Relaxed point defects in LiLaW2O8 (P-1)

Each is one defect in a periodic cell, named by the atoms that it adds and removes. Nearby atoms may have rearranged, and its site needn't be the most stable one. Unless it was free, the lattice is the bulk crystal's, which may come from another functional.

O in place of one La atom (La7Li8O65W16, charge -3), loosely relaxed in r2SCAN:
96
Lattice="7.2857 -7.3819 0.0282 -0.4685 -1.1221 -12.1465 10.3914 3.1647 -6.1139" pbc="T T T"
O 15.271 -4.945 -17.151
O 11.867 -1.137 -16.711
W 13.716 -1.772 -16.452
O 7.182 -0.293 -15.617
La 9.819 -0.989 -15.433
O 13.069 -2.976 -15.287
O 10.342 -3.418 -15.135
La 14.091 -5.263 -14.964
O 9.3 1.271 -14.674
W 10.222 -4.626 -13.874
O 11.981 -5.248 -13.738
O 4.29 -0.503 -13.724
O 11.534 -0.592 -13.617
O 15.539 -4.16 -13.381
O 8.385 -4.223 -13.323
O 8.754 -1.504 -13.326
O 6.644 0.64 -12.753
O 6.802 -6.846 -12.705
Li 8.506 0.24 -12.491
W 4.898 0.483 -12.36
O 10.516 -3.487 -12.284
W 12.116 0.504 -12.307
O 3.315 -3.538 -12.162
Li 12.067 -2.337 -12.218
Li 8.637 -7.298 -12.066
O 10.194 -6.121 -12.083
O 10.1 1.238 -12.059
W 8.435 -2.677 -11.969
W 1.322 -2.742 -11.922
O 6.704 -2.617 -11.824
O 13.852 -2.869 -11.608
Li 4.915 -2.649 -11.392
O 5.257 -5.228 -11.055
O 12.255 -5.356 -11.014
O 4.716 -0.709 -11.032
O 11.967 -0.702 -10.98
O 8.686 -4.285 -10.686
O 1.847 -1.551 -10.674
O 15.791 -4.448 -10.612
O 9.054 -1.62 -10.643
W 10.376 -4.91 -10.486
W 10.262 2.404 -10.449
O 5.034 -5.708 -9.704
O 11.175 -3.508 -9.601
O 3.786 -3.371 -9.6
La 13.628 -4.134 -9.448
O 10.216 -6.15 -9.241
O 10.131 1.162 -9.212
O 7.35 -6.791 -9.072
O 6.976 0.868 -9.021
La 10.707 -1.248 -8.877
La 3.531 -1.112 -8.855
O 13.276 -1.809 -8.659
O 5.968 -1.747 -8.586
W 7.005 -7.814 -7.758
W 6.806 -0.383 -7.793
O 15.353 -3.739 -7.679
O 1.481 -1.07 -7.559
O 8.578 -1.001 -7.649
O 8.352 -3.782 -7.421
O 12.122 0.015 -7.287
O 12.471 -4.563 -7.231
O 4.946 0.095 -7.246
O 5.297 -4.59 -7.07
Li 5.401 -2.803 -6.877
O 3.458 -2.493 -6.607
O 10.558 -2.394 -6.537
W 15.899 -2.669 -6.368
W 8.786 -2.585 -6.215
O 7.01 0.825 -6.174
O 7.199 -6.635 -6.132
Li 8.688 -5.349 -6.145
Li 12.343 -2.921 -5.951
O 13.982 -1.863 -5.954
O 6.814 -1.799 -6.01
Li 8.602 1.833 -5.977
W 5.228 -5.84 -5.876
W 12.291 -5.771 -5.92
O 10.537 -5.871 -5.553
O 10.417 1.47 -5.58
O 1.75 -1.13 -4.863
O 8.828 -0.964 -4.872
O 8.635 -3.711 -4.815
O 12.885 -4.675 -4.599
O 5.213 -0.014 -4.558
O 5.821 -4.956 -4.418
W 6.99 -0.61 -4.355
O 7.879 -6.705 -3.44
La 3.101 0.136 -3.29
O 6.814 -1.891 -3.168
O 3.769 -2.284 -2.871
La 7.469 -4.329 -2.775
O 9.939 -4.95 -2.579
W 3.56 -3.532 -1.661
O 5.347 -4.159 -1.478
O 1.995 -0.465 -1.154

O in place of one La atom (La7Li8O65W16, charge -5), loosely relaxed in r2SCAN:
96
Lattice="7.2857 -7.3819 0.0282 -0.4685 -1.1221 -12.1465 10.3914 3.1647 -6.1139" pbc="T T T"
W 11.624 0.338 -18.059
O 15.269 -4.947 -17.003
O 11.83 -1.245 -16.712
W 13.692 -1.765 -16.466
O 7.183 -0.409 -15.568
O 13.476 -3.076 -15.3
La 9.748 -1.048 -15.342
O 10.545 -3.402 -15.122
La 14.126 -5.459 -14.855
O 9.34 1.262 -14.71
W 10.278 -4.647 -13.89
O 12.02 -5.528 -13.81
O 4.36 -0.795 -13.624
O 11.455 -0.576 -13.537
O 8.54 -4.251 -13.413
O 15.524 -4.252 -13.27
O 8.623 -1.58 -13.299
O 6.659 0.572 -12.698
O 6.774 -6.803 -12.584
O 6.459 -3.218 -12.376
W 4.904 0.422 -12.362
O 10.815 -3.759 -12.314
Li 4.784 -2.397 -12.287
O 3.255 -3.555 -12.158
O 10.187 -6.221 -12.127
Li 11.188 -1.955 -12.114
Li 8.612 -7.362 -11.992
O 10.127 1.241 -12.021
W 8.033 -2.56 -11.853
Li 8.55 -0.001 -11.861
O 13.898 -2.92 -11.451
O 4.656 -0.798 -11.049
O 12.176 -0.57 -10.956
O 12.257 -5.504 -10.945
O 5.027 -5.365 -10.948
O 9.725 -1.685 -10.906
O 7.302 -1.309 -10.894
O 8.697 -4.138 -10.767
W 10.36 -4.915 -10.581
O 1.777 -1.673 -10.649
O 15.825 -4.466 -10.515
W 10.306 2.414 -10.427
O 11.194 -3.675 -9.53
O 10.043 -6.216 -9.413
La 13.633 -4.181 -9.379
O 3.728 -3.488 -9.419
O 10.199 1.147 -9.212
O 7.149 -6.699 -9.015
La 10.67 -1.333 -8.996
O 7.01 0.845 -8.953
La 3.54 -1.129 -8.947
O 13.194 -1.857 -8.683
O 5.925 -1.788 -8.546
W 6.799 -0.44 -7.767
W 6.965 -7.818 -7.737
O 8.558 -1.096 -7.654
O 1.468 -1.013 -7.599
O 15.307 -3.765 -7.474
O 8.317 -3.883 -7.379
O 12.058 -0.033 -7.271
O 4.938 0.091 -7.253
O 12.467 -4.591 -7.185
O 5.238 -4.67 -7.056
Li 5.374 -2.879 -6.93
O 3.485 -2.429 -6.71
O 10.534 -2.5 -6.518
W 8.774 -2.663 -6.198
W 1.778 -2.591 -6.194
W 15.868 -2.611 -6.174
O 7.199 -6.662 -6.083
O 7.022 0.758 -6.143
Li 8.535 1.957 -6.105
Li 8.674 -5.405 -6.032
Li 12.31 -2.952 -6.012
O 6.789 -1.86 -6.012
O 13.86 -1.878 -6.023
W 12.291 -5.817 -5.891
W 5.228 -5.875 -5.799
O 10.332 1.396 -5.577
O 10.54 -5.888 -5.518
O 1.8 -1.056 -4.89
O 8.613 -3.756 -4.773
O 8.815 -1.051 -4.848
O 12.926 -4.766 -4.563
O 5.201 -0.079 -4.552
O 5.882 -4.947 -4.398
W 6.974 -0.691 -4.361
O 7.912 -6.705 -3.389
O 6.763 -1.982 -3.2
La 3.132 0.118 -3.212
O 3.719 -2.326 -2.814
O 10.024 -5.008 -2.636
La 7.494 -4.345 -2.634
W 3.512 -3.624 -1.64
O 5.276 -4.237 -1.526
O 1.91 -0.493 -1.12

O in place of one La atom (La7Li8O65W16, charge +2, atomic moments summing to 0.9 μB), loosely relaxed in r2SCAN:
96
Lattice="7.2857 -7.3819 0.0282 -0.4685 -1.1221 -12.1465 10.3914 3.1647 -6.1139" pbc="T T T"
O 15.31 -4.945 -17.105
O 11.853 -1.253 -16.687
W 13.609 -1.726 -16.461
O 7.27 -0.427 -15.644
La 9.775 -1.008 -15.459
O 13.522 -2.991 -15.254
O 10.489 -3.351 -15.085
La 14.046 -5.47 -14.991
O 9.297 1.339 -14.86
W 10.266 -4.58 -13.859
O 11.994 -5.232 -13.705
O 4.273 -0.497 -13.734
O 11.508 -0.376 -13.744
W 17.192 -4.968 -13.546
O 15.509 -4.165 -13.413
O 8.37 -4.053 -13.4
O 8.765 -1.442 -13.177
O 6.829 -6.77 -12.665
O 6.604 0.625 -12.713
W 4.85 0.491 -12.363
O 3.292 -3.517 -12.159
O 10.493 -3.51 -12.226
Li 12.096 -2.405 -12.157
O 9.897 1.218 -12.158
Li 8.613 -7.262 -12.086
O 10.165 -6.079 -12.082
W 1.302 -2.735 -12.009
W 8.348 -2.855 -11.855
O 6.638 -2.667 -11.753
Li 8.199 0.071 -11.78
O 13.837 -2.907 -11.552
Li 4.814 -2.545 -11.55
O 12.024 -0.669 -11.097
O 4.665 -0.694 -11.033
O 12.234 -5.369 -10.949
O 5.294 -5.387 -10.78
O 9.041 -1.49 -10.82
O 1.835 -1.649 -10.67
O 15.761 -4.459 -10.589
O 8.629 -4.272 -10.625
W 10.433 -4.905 -10.461
W 10.247 2.535 -10.375
O 11.141 -3.485 -9.576
O 3.876 -3.442 -9.565
O 6.805 -6.57 -9.483
O 6.026 -5.535 -9.506
La 13.663 -4.133 -9.386
O 10.143 1.168 -9.277
O 10.157 -6.124 -9.225
O 7.037 0.812 -9.079
La 10.789 -1.184 -8.937
La 3.514 -1.104 -8.914
O 13.31 -1.775 -8.672
O 5.964 -1.764 -8.616
W 6.783 -0.398 -7.827
O 8.597 -1.134 -7.728
O 1.349 -0.798 -7.657
O 15.426 -3.768 -7.625
O 12.15 -0.003 -7.279
O 4.967 0.105 -7.304
O 12.483 -4.549 -7.235
O 8.243 -3.924 -7.19
O 5.208 -4.613 -7.073
Li 5.431 -2.814 -6.925
O 3.463 -2.403 -6.676
O 10.618 -2.425 -6.632
Li 8.823 -5.681 -6.379
W 15.937 -2.677 -6.32
W 1.762 -2.594 -6.25
W 8.884 -2.448 -6.242
O 7.034 0.802 -6.196
O 7.114 -6.655 -6.052
Li 8.623 1.88 -6.128
Li 12.433 -2.928 -6.029
O 6.819 -1.764 -6.047
W 12.328 -5.774 -5.947
O 14.089 -1.816 -5.932
W 5.196 -5.795 -5.816
O 10.581 -5.923 -5.566
O 10.414 1.378 -5.607
O 8.589 -3.803 -4.994
O 1.616 -1.073 -4.975
O 8.879 -1.151 -4.834
O 12.9 -4.697 -4.605
O 5.215 -0.024 -4.545
O 5.756 -4.89 -4.383
W 6.933 -0.677 -4.403
O 7.835 -6.68 -3.286
La 3.124 0.206 -3.297
O 6.743 -1.937 -3.212
O 3.753 -2.235 -2.878
La 7.441 -4.277 -2.763
O 9.923 -4.853 -2.582
W 3.617 -3.506 -1.687
O 5.38 -4.118 -1.433
O 1.922 -0.418 -1.173

O in place of one La atom (La7Li8O65W16, charge -2, atomic moments summing to 0.8 μB), loosely relaxed in r2SCAN:
96
Lattice="7.2857 -7.3819 0.0282 -0.4685 -1.1221 -12.1465 10.3914 3.1647 -6.1139" pbc="T T T"
O 15.291 -4.901 -17.049
O 11.863 -1.231 -16.758
W 13.693 -1.758 -16.517
O 7.219 -0.398 -15.635
La 9.856 -0.951 -15.395
O 13.506 -3.019 -15.299
O 10.452 -3.411 -15.175
La 14.112 -5.436 -14.922
O 9.296 1.281 -14.732
W 10.261 -4.633 -13.928
O 12 -5.296 -13.748
O 4.29 -0.544 -13.738
O 11.541 -0.547 -13.678
O 8.414 -4.224 -13.423
O 15.494 -4.216 -13.361
O 8.747 -1.54 -13.376
O 6.768 -6.756 -12.681
O 6.639 0.554 -12.723
W 4.882 0.43 -12.36
O 10.539 -3.512 -12.332
Li 8.49 0.102 -12.256
W 12.091 0.543 -12.338
O 3.251 -3.501 -12.233
Li 12.07 -2.351 -12.196
O 10.198 -6.158 -12.122
O 10.067 1.222 -12.072
Li 8.559 -7.259 -12.038
W 1.256 -2.771 -11.989
W 8.419 -2.724 -12.028
O 6.689 -2.681 -11.882
O 13.826 -2.874 -11.591
Li 4.907 -2.727 -11.413
O 12.26 -5.403 -11.004
O 5.056 -5.286 -11.036
O 4.681 -0.769 -11.037
O 11.949 -0.689 -11.039
O 8.699 -4.325 -10.8
O 1.789 -1.665 -10.655
O 9.018 -1.602 -10.73
O 15.755 -4.447 -10.6
W 10.396 -4.942 -10.534
W 10.221 2.403 -10.484
O 11.145 -3.527 -9.63
O 3.83 -3.419 -9.596
La 13.651 -4.112 -9.409
O 10.169 -6.169 -9.284
O 10.097 1.155 -9.247
O 7.177 -6.7 -9.07
La 10.697 -1.234 -8.977
O 6.999 0.82 -8.983
La 3.486 -1.136 -8.896
O 13.184 -1.805 -8.705
O 7.8 -3.714 -8.576
O 5.926 -1.774 -8.579
W 6.949 -7.796 -7.783
W 6.785 -0.44 -7.78
O 8.562 -1.163 -7.652
O 1.436 -1.022 -7.6
O 15.275 -3.686 -7.53
O 12.432 -4.599 -7.252
O 8.119 -3.924 -7.297
O 12.051 0.013 -7.321
O 5.22 -4.642 -7.159
O 4.946 0.057 -7.23
Li 5.334 -2.842 -6.84
O 3.436 -2.453 -6.631
O 10.569 -2.513 -6.601
W 15.877 -2.567 -6.221
O 7.151 -6.656 -6.134
Li 8.692 -5.498 -6.056
Li 12.396 -2.958 -6.115
W 8.875 -2.447 -6.078
O 7.017 0.761 -6.145
Li 8.555 1.974 -6.105
O 6.805 -1.817 -5.986
O 13.886 -1.829 -6.048
W 5.188 -5.85 -5.911
W 12.282 -5.794 -5.933
O 10.357 1.405 -5.605
O 10.537 -5.895 -5.547
O 8.644 -3.774 -4.918
O 1.722 -1.109 -4.901
O 8.88 -1.044 -4.868
O 12.915 -4.734 -4.614
O 5.821 -4.929 -4.497
O 5.163 -0.055 -4.509
W 6.891 -0.639 -4.368
O 7.853 -6.71 -3.463
La 3.04 0.122 -3.255
O 6.805 -1.945 -3.207
O 3.693 -2.283 -2.909
La 7.426 -4.384 -2.754
O 9.959 -4.939 -2.65
W 3.53 -3.548 -1.7
O 5.291 -4.15 -1.579
O 1.889 -0.415 -1.141

O in place of one La atom (La7Li8O65W16, charge -4, atomic moments summing to 0.9 μB), loosely relaxed in r2SCAN:
96
Lattice="7.2857 -7.3819 0.0282 -0.4685 -1.1221 -12.1465 10.3914 3.1647 -6.1139" pbc="T T T"
O 15.264 -4.961 -17.018
O 11.858 -1.234 -16.727
W 13.716 -1.766 -16.472
O 7.187 -0.421 -15.552
La 9.787 -1.035 -15.408
O 13.475 -3.079 -15.314
O 10.459 -3.449 -15.121
La 14.113 -5.463 -14.876
O 9.325 1.238 -14.706
W 10.228 -4.683 -13.885
O 11.984 -5.4 -13.731
O 4.324 -0.704 -13.598
O 11.479 -0.596 -13.541
O 8.425 -4.316 -13.39
O 8.752 -1.652 -13.36
O 15.515 -4.269 -13.301
O 6.648 0.592 -12.701
O 6.768 -6.825 -12.61
O 10.525 -3.65 -12.28
O 6.536 -2.99 -12.258
Li 4.796 -2.342 -12.265
W 4.9 0.458 -12.318
W 12.166 0.55 -12.297
O 3.282 -3.533 -12.167
O 10.172 -6.203 -12.071
Li 11.233 -1.946 -12.137
Li 8.585 -7.329 -12.027
W 8.255 -2.719 -11.957
Li 8.493 -0.012 -12.024
O 10.106 1.214 -12.028
W 1.267 -2.797 -11.943
O 13.865 -2.927 -11.496
O 5.048 -5.366 -10.96
O 12.227 -5.416 -10.963
O 4.742 -0.748 -10.996
O 9.625 -1.677 -10.876
O 7.602 -1.33 -10.861
O 12.097 -0.609 -10.945
O 8.641 -4.243 -10.691
O 1.82 -1.653 -10.65
W 10.338 -4.937 -10.499
O 15.797 -4.473 -10.531
W 10.267 2.384 -10.444
O 11.151 -3.618 -9.527
La 13.627 -4.149 -9.377
O 3.751 -3.492 -9.421
O 10.105 -6.212 -9.299
O 10.168 1.133 -9.211
O 7.176 -6.742 -9.035
O 6.968 0.859 -8.957
La 10.705 -1.293 -8.873
La 3.551 -1.158 -8.901
O 13.202 -1.831 -8.679
O 5.939 -1.786 -8.546
W 6.799 -0.429 -7.767
W 6.968 -7.843 -7.745
O 8.563 -1.07 -7.651
O 1.467 -1.053 -7.59
O 15.295 -3.739 -7.5
O 8.319 -3.868 -7.396
O 12.08 -0.008 -7.276
O 12.46 -4.595 -7.175
O 4.937 0.073 -7.229
O 5.22 -4.691 -7.103
Li 5.395 -2.904 -6.919
O 3.491 -2.461 -6.664
O 10.533 -2.468 -6.541
W 8.767 -2.662 -6.202
W 15.87 -2.618 -6.18
O 7.183 -6.684 -6.103
Li 8.675 -5.418 -6.08
O 7.02 0.761 -6.137
Li 8.551 1.936 -6.104
Li 12.316 -2.946 -6.015
O 6.804 -1.869 -6.008
O 13.872 -1.862 -6.035
W 12.292 -5.824 -5.883
W 5.195 -5.892 -5.846
O 10.364 1.417 -5.581
O 10.54 -5.912 -5.51
O 1.777 -1.089 -4.889
O 8.821 -1.051 -4.85
O 8.634 -3.775 -4.793
O 12.91 -4.776 -4.54
O 5.209 -0.088 -4.535
O 5.847 -4.958 -4.443
W 6.981 -0.7 -4.348
O 7.898 -6.735 -3.418
O 6.775 -1.996 -3.189
La 3.111 0.091 -3.249
O 3.741 -2.309 -2.821
La 7.453 -4.409 -2.717
O 9.984 -5.027 -2.606
W 3.543 -3.602 -1.641
O 5.303 -4.207 -1.525
O 1.929 -0.474 -1.128

O in place of one W atom (La8Li8O65W15, charge +2, atomic moments summing to 1.6 μB), loosely relaxed in r2SCAN:
96
Lattice="7.2857 -7.3819 0.0282 -0.4685 -1.1221 -12.1465 10.3914 3.1647 -6.1139" pbc="T T T"
O 15.267 -4.979 -17.068
O 11.906 -1.248 -16.716
W 13.679 -1.82 -16.543
O 7.349 -0.415 -15.644
La 9.799 -1.072 -15.496
O 13.468 -3.103 -15.364
O 9.681 1.626 -15.207
La 13.961 -5.559 -15.028
O 10.428 -3.386 -15.016
W 10.253 -4.644 -13.797
O 11.255 -0.278 -13.693
O 12.006 -5.24 -13.637
O 4.335 -0.554 -13.613
O 15.245 -4.317 -13.402
O 8.397 -4.239 -13.272
O 8.603 -1.497 -13.309
O 6.651 0.606 -12.656
O 6.801 -6.811 -12.63
W 15.321 -2.985 -12.273
W 4.912 0.498 -12.264
O 3.334 -3.536 -12.191
O 10.441 -3.47 -12.178
Li 4.889 -2.357 -12.171
Li 11.924 -2.24 -12.135
Li 8.455 0.171 -12.105
Li 8.606 -7.291 -11.994
O 10.19 -6.095 -12.025
W 1.327 -2.769 -11.981
W 8.459 -2.675 -11.974
O 9.967 1.322 -11.841
O 6.712 -2.793 -11.565
O 13.698 -2.772 -11.586
O 4.747 -0.721 -10.963
O 11.655 -0.655 -11.048
O 5.15 -5.402 -10.922
O 12.248 -5.352 -10.915
O 15.794 -4.17 -10.665
O 9.062 -1.59 -10.67
O 8.633 -4.312 -10.552
O 1.876 -1.696 -10.619
W 10.391 -4.932 -10.397
W 10.178 2.358 -10.232
O 7.328 -6.959 -9.677
O 3.987 -3.575 -9.517
O 11.138 -3.531 -9.509
La 6.506 -4.082 -9.368
La 13.613 -4.132 -9.313
O 10.185 -6.186 -9.183
O 6.93 0.788 -9.009
O 9.87 1.219 -8.951
La 3.538 -1.208 -8.886
O 13.257 -1.761 -8.77
La 10.7 -1.23 -8.808
O 6.936 -7.725 -8.723
O 5.998 -1.895 -8.564
W 6.806 -0.435 -7.765
O 8.531 -1.096 -7.652
O 15.344 -3.753 -7.568
O 8.158 -3.827 -7.465
O 1.559 -0.745 -7.411
O 5.192 -4.753 -7.254
O 12.144 0.008 -7.296
O 12.427 -4.692 -7.24
O 4.94 -0.067 -7.204
O 10.526 -2.548 -6.614
O 3.264 -2.555 -6.498
Li 8.957 -5.48 -6.4
Li 5.156 -2.893 -6.428
W 1.503 -2.236 -6.397
W 8.788 -2.676 -6.187
W 15.905 -2.656 -6.248
O 7.018 0.74 -6.177
Li 8.639 1.86 -6.177
O 13.95 -1.868 -6.05
Li 12.345 -3.026 -5.99
W 12.288 -5.889 -5.924
O 6.778 -1.907 -5.939
O 7.044 -5.765 -5.761
O 10.438 1.383 -5.602
O 10.549 -6.037 -5.529
O 6.336 -4.957 -4.956
O 8.852 -1.103 -4.935
O 8.746 -3.816 -4.833
O 12.833 -4.744 -4.617
O 1.616 -1.188 -4.634
O 5.273 -0.055 -4.473
W 7.006 -0.717 -4.351
O 7.815 -6.705 -3.335
La 3.118 0.136 -3.237
O 6.866 -1.962 -3.127
O 3.822 -2.264 -2.862
La 7.566 -4.354 -2.65
O 9.987 -4.932 -2.538
W 3.603 -3.556 -1.7
O 5.359 -4.207 -1.564
O 1.962 -0.413 -1.116

O in place of one W atom (La8Li8O65W15, charge +4), loosely relaxed in r2SCAN:
96
Lattice="7.2857 -7.3819 0.0282 -0.4685 -1.1221 -12.1465 10.3914 3.1647 -6.1139" pbc="T T T"
O 15.277 -4.983 -17.063
O 11.92 -1.152 -16.668
W 13.67 -1.789 -16.472
La 9.765 -1.016 -15.584
O 7.253 -0.482 -15.586
O 13.441 -3.026 -15.219
La 14.048 -5.531 -15.057
O 10.408 -3.269 -14.874
O 9.399 1.291 -14.846
W 10.034 -4.695 -13.863
O 11.433 -0.673 -13.716
O 4.229 -0.377 -13.672
O 11.988 -5 -13.545
O 15.511 -4.306 -13.366
O 8.406 -4.238 -13.322
Li 12.69 -2.971 -13.295
O 7.325 -1.538 -13.109
O 6.598 0.729 -12.761
O 6.818 -6.785 -12.582
Li 4.592 -2.086 -12.502
W 11.959 0.55 -12.533
W 4.845 0.696 -12.349
O 10.139 -5.847 -12.073
O 3.319 -3.463 -12.131
O 7.43 -2.256 -12.091
O 10.005 1.265 -12.149
O 10.973 -3.082 -12.021
W 1.344 -2.682 -11.954
Li 8.091 1.431 -11.976
Li 8.605 -7.211 -11.941
O 13.919 -2.884 -11.726
O 6.334 -2.834 -11.692
O 10.419 -1.925 -11.687
O 11.359 -1.02 -11.17
O 4.669 -0.542 -11.058
O 5.119 -5.392 -10.86
O 12.222 -5.251 -10.913
O 15.77 -4.498 -10.66
O 1.871 -1.57 -10.625
O 8.696 -4.185 -10.447
W 10.265 2.309 -10.412
W 10.325 -4.864 -10.272
O 4.006 -3.563 -9.455
O 11.132 -3.497 -9.374
La 6.561 -4.16 -9.31
La 13.682 -4.01 -9.329
O 10.171 -6.202 -9.151
O 9.963 1.095 -9.191
O 7.194 -6.583 -8.958
O 6.998 0.88 -8.993
La 3.64 -1.207 -8.945
O 6.121 -1.798 -8.758
O 13.268 -1.676 -8.731
La 10.787 -1.199 -8.574
W 6.905 -7.841 -7.781
W 6.841 -0.405 -7.812
O 15.359 -3.648 -7.559
O 1.483 -1.117 -7.586
O 8.582 -1.068 -7.649
O 8.237 -3.791 -7.528
O 4.977 -0.06 -7.273
O 12.482 -4.667 -7.228
O 12.157 0.054 -7.23
O 5.468 -4.666 -7.13
O 3.32 -2.706 -6.545
O 10.519 -2.535 -6.503
Li 8.765 -5.518 -6.187
W 8.741 -2.698 -6.188
W 15.925 -2.614 -6.188
O 7.023 0.737 -6.163
Li 8.622 1.901 -6.203
O 7.209 -6.715 -6.113
Li 5.194 -2.977 -6.099
O 6.79 -1.902 -6.017
O 13.927 -1.821 -5.974
W 12.305 -5.895 -5.945
Li 12.352 -3.044 -5.916
W 5.293 -5.89 -5.84
O 10.551 -6.063 -5.593
O 10.444 1.433 -5.595
O 8.564 -3.899 -4.89
O 8.829 -1.13 -4.91
O 1.674 -1.529 -4.725
O 12.829 -4.798 -4.589
O 5.224 -0.132 -4.548
O 5.736 -4.918 -4.414
W 6.972 -0.744 -4.372
O 7.894 -6.813 -3.447
La 3.102 0.06 -3.345
O 6.806 -2.026 -3.188
O 10.016 -4.903 -2.783
O 3.888 -2.195 -2.755
La 7.42 -4.434 -2.731
W 3.638 -3.51 -1.624
O 5.374 -4.127 -1.432
O 1.991 -0.371 -1.126

O in place of one W atom (La8Li8O65W15, charge -2), loosely relaxed in r2SCAN:
96
Lattice="7.2857 -7.3819 0.0282 -0.4685 -1.1221 -12.1465 10.3914 3.1647 -6.1139" pbc="T T T"
O 15.236 -4.931 -17.079
O 11.875 -1.219 -16.668
W 13.657 -1.778 -16.531
O 7.259 -0.44 -15.591
O 13.514 -3.043 -15.323
La 9.739 -1.075 -15.324
O 10.434 -3.358 -15
La 14.037 -5.471 -14.881
O 9.356 1.323 -14.819
O 11.951 -5.436 -13.766
W 10.096 -4.603 -13.774
O 11.451 -0.545 -13.677
O 4.335 -0.724 -13.617
O 8.345 -4.306 -13.446
O 15.516 -4.23 -13.36
O 8.395 -1.454 -13.023
O 6.657 0.638 -12.723
O 6.771 -6.811 -12.649
Li 4.765 -2.199 -12.405
W 4.905 0.526 -12.362
W 12.045 0.538 -12.35
O 10.653 -3.695 -12.205
O 3.26 -3.507 -12.211
Li 12 -2.372 -12.181
Li 8.601 -7.279 -12.126
O 10.164 -6.171 -12.063
O 10.037 1.302 -12.133
W 1.256 -2.773 -11.971
O 8.285 -2.242 -11.854
Li 8.382 0.157 -11.898
O 13.841 -2.794 -11.686
O 6.934 -2.526 -11.577
O 12.324 -5.423 -10.98
O 5.108 -5.326 -10.996
O 4.707 -0.73 -11.049
O 11.887 -0.682 -11.047
O 1.842 -1.676 -10.66
O 15.771 -4.321 -10.638
O 8.811 -1.263 -10.626
W 10.365 -4.922 -10.503
O 8.636 -4.511 -10.452
W 10.245 2.453 -10.509
O 11.153 -3.505 -9.608
La 6.573 -4.042 -9.484
O 3.989 -3.529 -9.541
La 13.602 -4.13 -9.439
O 10.382 -6.218 -9.269
O 10.067 1.187 -9.304
O 7.123 -6.53 -8.988
La 10.619 -1.256 -8.984
O 7.016 0.891 -8.981
La 3.58 -1.16 -8.946
O 6.084 -1.785 -8.672
O 13.185 -1.811 -8.713
W 6.96 -7.806 -7.795
W 6.827 -0.38 -7.788
O 15.296 -3.674 -7.601
O 8.167 -3.647 -7.593
O 1.446 -1.004 -7.639
O 8.589 -0.964 -7.592
O 5.373 -4.642 -7.262
O 4.981 0.01 -7.254
O 12.056 -0.018 -7.273
O 12.477 -4.623 -7.236
O 3.399 -2.522 -6.618
O 10.513 -2.526 -6.623
W 15.872 -2.621 -6.262
Li 5.223 -2.973 -6.185
Li 12.327 -2.941 -6.168
W 8.768 -2.632 -6.23
O 7.18 -6.625 -6.148
O 7.026 0.774 -6.141
Li 8.761 -5.54 -6.016
O 6.778 -1.851 -6.007
O 13.895 -1.841 -6.02
Li 8.588 1.867 -5.952
W 5.207 -5.836 -5.941
W 12.322 -5.829 -5.922
O 10.573 -5.957 -5.55
O 10.377 1.371 -5.514
O 8.609 -3.867 -4.945
O 1.714 -1.105 -4.918
O 8.83 -1.13 -4.869
O 5.776 -4.778 -4.601
O 12.909 -4.775 -4.59
O 5.224 -0.089 -4.538
W 6.971 -0.709 -4.356
O 7.877 -6.689 -3.473
O 6.76 -1.984 -3.178
La 3.129 0.167 -3.239
O 3.693 -2.296 -2.897
La 7.494 -4.393 -2.753
O 9.987 -5.015 -2.595
W 3.515 -3.568 -1.701
O 5.285 -4.157 -1.547
O 1.851 -0.446 -1.143

O in place of one W atom (La8Li8O65W15, charge -4), loosely relaxed in r2SCAN:
96
Lattice="7.2857 -7.3819 0.0282 -0.4685 -1.1221 -12.1465 10.3914 3.1647 -6.1139" pbc="T T T"
O 15.258 -4.91 -17.099
O 11.894 -1.2 -16.678
W 13.674 -1.756 -16.533
O 7.23 -0.394 -15.702
O 13.527 -3.054 -15.351
La 9.671 -1.083 -15.229
O 10.486 -3.41 -15.053
La 14.065 -5.498 -14.904
O 9.364 1.39 -14.87
O 11.984 -5.472 -13.795
W 10.127 -4.621 -13.816
O 11.46 -0.56 -13.657
O 4.316 -0.764 -13.602
O 8.38 -4.359 -13.482
O 8.358 -1.641 -13.454
O 15.525 -4.185 -13.384
O 6.794 -6.782 -12.66
O 6.643 0.554 -12.689
Li 4.909 -2.277 -12.482
W 4.883 0.5 -12.381
O 10.698 -3.687 -12.266
W 12.01 0.548 -12.335
Li 8.615 -7.262 -12.175
O 3.275 -3.496 -12.214
O 10.075 1.347 -12.16
O 10.183 -6.172 -12.085
Li 12.004 -2.339 -12.137
O 8.221 -2.108 -12.133
W 1.272 -2.755 -11.953
O 6.782 -2.494 -11.764
O 13.852 -2.736 -11.73
Li 7.331 -0.714 -11.122
O 12.332 -5.395 -11.004
O 5.125 -5.292 -11.004
O 4.762 -0.706 -11.006
O 11.77 -0.656 -11.013
O 15.76 -4.315 -10.659
O 1.859 -1.634 -10.667
O 8.676 -4.449 -10.558
W 10.405 -4.875 -10.537
W 10.217 2.449 -10.536
La 6.66 -3.826 -9.627
O 11.147 -3.439 -9.648
O 3.962 -3.506 -9.532
La 13.619 -4.106 -9.436
O 8.064 -1.239 -9.442
O 10.369 -6.155 -9.288
O 10.053 1.178 -9.327
O 7.166 -6.469 -8.985
La 3.59 -1.108 -8.906
O 6.956 0.999 -8.877
La 10.547 -1.224 -8.838
O 13.199 -1.787 -8.731
O 5.869 -1.936 -8.473
W 7.057 -0.53 -7.963
W 6.969 -7.759 -7.819
O 8.329 -3.487 -7.653
O 15.32 -3.614 -7.628
O 1.452 -0.989 -7.648
O 5.094 0.022 -7.354
O 5.442 -4.59 -7.261
O 12.504 -4.601 -7.297
O 12.053 -0.008 -7.275
O 8.842 -0.798 -7.218
Li 5.279 -2.757 -6.672
O 3.37 -2.51 -6.589
O 10.649 -2.566 -6.49
W 15.893 -2.587 -6.269
O 7.188 -6.597 -6.155
W 8.888 -2.612 -6.177
O 7.076 0.721 -6.196
W 12.408 -5.891 -6.053
O 6.873 -1.839 -6.065
W 5.227 -5.783 -5.959
Li 8.822 -5.599 -5.974
Li 12.447 -3.089 -5.961
O 13.913 -1.832 -6.032
Li 8.58 1.81 -5.884
O 10.645 -6.018 -5.646
O 10.394 1.405 -5.519
O 8.604 -3.933 -4.977
O 1.722 -1.088 -4.907
O 12.993 -4.794 -4.697
O 8.86 -1.256 -4.685
O 5.783 -4.827 -4.551
O 5.222 -0.112 -4.586
W 6.972 -0.719 -4.421
O 7.863 -6.694 -3.489
La 3.143 0.156 -3.302
O 6.675 -1.979 -3.234
O 3.686 -2.28 -2.891
La 7.496 -4.375 -2.795
O 10.034 -5.042 -2.645
W 3.517 -3.559 -1.702
O 5.298 -4.121 -1.554
O 1.874 -0.451 -1.154
